Relaxed surfaces of Y2GeAs (Cmcm)

Miller indices refer to the conventional cell with roughly a = 4.2 Å, b = 22.6 Å, c = 4.0 Å. A slab's termination, or an adsorbate's site, needn't be the most stable one. Unless it was free, the lattice is the bulk crystal's, which may come from another functional.

A (010) slab (2 As, 2 Ge and 4 Y atoms), relaxed in r2SCAN with the first 4 atoms held:
8
Lattice="4.0303 0 0 0 4.2071 0 0 0 23.8406" pbc="T T F"
Ge 1.008 2.104 10.058
Y 3.023 0 10.548
As 3.023 0 13.33
Y 1.008 2.104 13.278
Y 1.008 0 7.711
Ge 3.023 2.104 8.05
Y 3.023 0 16.122
As 1.008 2.104 16.236

A (010) slab (2 As, 2 Ge and 4 Y atoms), relaxed in r2SCAN:
8
Lattice="4.0303 0 0 0 4.2071 0 0 0 23.7615" pbc="T T F"
As 1.008 0 7.583
Y 3.023 2.104 7.866
Y 1.008 0 10.429
Ge 3.023 2.104 10.915
Ge 1.008 2.104 12.847
Y 3.023 0 13.332
Y 1.008 2.104 15.895
As 3.023 0 16.178

A (111) slab (8 As, 8 Ge and 16 Y atoms), relaxed in r2SCAN:
32
Lattice="5.8261 0 0 -1.519 11.3637 0 0 0 25.1569" pbc="T T F"
Ge 5.365 0.377 7.655
Y 2.417 0.956 7.764
As 2.39 3.702 7.969
Y 5.292 3.622 8.229
As -0.513 6.499 8.288
Y 2.401 6.465 8.547
Ge 2.345 9.911 8.708
Y -0.564 9.254 8.788
Ge 2.496 0.104 10.574
Y 5.402 0.595 10.642
Y 2.474 3.267 10.957
As -0.438 3.359 11.004
As 2.484 6.129 11.314
Y -0.426 6.222 11.279
Y 2.508 8.917 11.639
Ge -0.396 9.334 11.667
Y 2.549 0.211 13.518
Ge 3.934 11.157 13.49
As 2.572 2.999 13.843
Y -0.343 2.905 13.878
As -0.331 5.769 14.153
Y 2.583 5.86 14.2
Y -0.345 8.533 14.515
Ge 2.561 9.023 14.583
Ge 1.193 10.581 16.449
Y 4.102 11.237 16.369
Y 2.656 2.662 16.61
As -0.256 2.629 16.869
Y -0.235 5.505 16.928
As 2.667 5.426 17.187
Y 2.64 8.172 17.393
Ge -0.308 8.751 17.502

A (101) slab (16 As, 16 Ge and 32 Y atoms), relaxed in r2SCAN:
64
Lattice="5.8261 0 0 0 22.5403 0 0 0 25.4863" pbc="T T F"
As 2.18 15.519 7.637
As 5.093 18.291 7.637
Ge 5.024 12.179 7.687
Y 2.144 12.771 7.734
Y 5.057 21.039 7.734
Ge 2.111 21.631 7.687
Y 5.103 15.45 7.901
Y 2.19 18.36 7.901
Ge 3.599 0.795 8.929
As 0.621 4.212 8.884
As 3.534 7.059 8.884
Ge 0.686 10.475 8.929
Y 0.684 1.421 9.084
Y 3.535 4.232 9.146
Y 0.622 7.038 9.146
Y 3.597 9.85 9.084
Ge 2.07 12.246 10.623
Y 4.988 12.741 10.629
Y 2.109 15.416 10.649
Y 5.022 18.395 10.649
Y 2.075 21.069 10.629
Ge 4.983 21.565 10.623
As 5.023 15.525 10.692
As 2.11 18.285 10.692
Ge 0.517 1.011 11.937
Y 0.527 4.152 11.897
As 3.442 4.234 11.931
As 0.529 7.037 11.931
Y 3.44 7.118 11.897
Ge 3.43 10.26 11.937
Y 3.44 1.43 11.954
Y 0.527 9.841 11.954
Ge 4.934 12.281 13.55
Y 2.012 12.7 13.532
Y 4.925 21.111 13.532
Ge 2.021 21.53 13.55
Y 4.924 15.422 13.589
As 2.009 15.504 13.556
As 4.922 18.307 13.556
Y 2.011 18.389 13.589
Y 3.342 4.145 14.837
As 0.429 4.255 14.794
As 3.342 7.015 14.794
Y 0.429 7.125 14.837
Ge 3.381 0.975 14.863
Y 0.463 1.471 14.857
Y 3.376 9.799 14.857
Ge 0.468 10.295 14.863
Y 1.916 15.502 16.34
Y 4.829 18.309 16.34
Y 4.768 12.691 16.403
Y 1.855 21.12 16.403
Ge 1.852 12.065 16.558
As 4.831 15.482 16.603
As 1.918 18.329 16.603
Ge 4.765 21.745 16.558
Y 0.348 4.18 17.585
Y 3.261 7.09 17.585
Ge 0.427 0.909 17.8
Y 3.307 1.501 17.752
As 3.271 4.249 17.849
As 0.358 7.021 17.849
Y 0.394 9.769 17.752
Ge 3.34 10.361 17.8

A (131) slab (8 As, 8 Ge and 16 Y atoms), relaxed in r2SCAN with the first 12 atoms held:
32
Lattice="5.8261 0 0 1.2691 12.0861 0 0 0 25.6569" pbc="T T F"
Y 2.466 6.793 10.851
Ge 5.379 7.25 11.028
As 2.591 0.529 11.546
Y 5.504 0.48 11.527
As 5.504 3.148 12.56
Y 2.591 3.196 12.579
Ge 3.985 8.512 13.078
Y 1.072 8.97 13.255
Y 5.504 5.742 13.565
Ge 2.591 6.199 13.742
Y 3.985 11.515 14.241
As 6.898 11.563 14.26
Ge 3.821 10.537 7.636
Y 6.69 11.105 7.904
Y 5.191 7.972 8.257
Ge 2.281 8.555 8.27
As 5.42 1.639 8.715
Y 2.496 1.496 8.946
As 2.523 4.215 9.748
Y 5.43 4.178 9.991
Ge 6.772 9.605 10.412
Y 3.846 10.039 10.595
As 2.716 2.148 15.326
Y 5.634 2.183 15.385
Ge 1.219 7.321 15.885
Y 4.124 7.917 15.909
Y 2.67 4.783 16.261
Ge 5.557 5.318 16.535
Y 1.129 10.578 16.861
As 4.041 10.415 17.063
Y 2.749 0.934 17.847
As 5.663 1.037 18.075
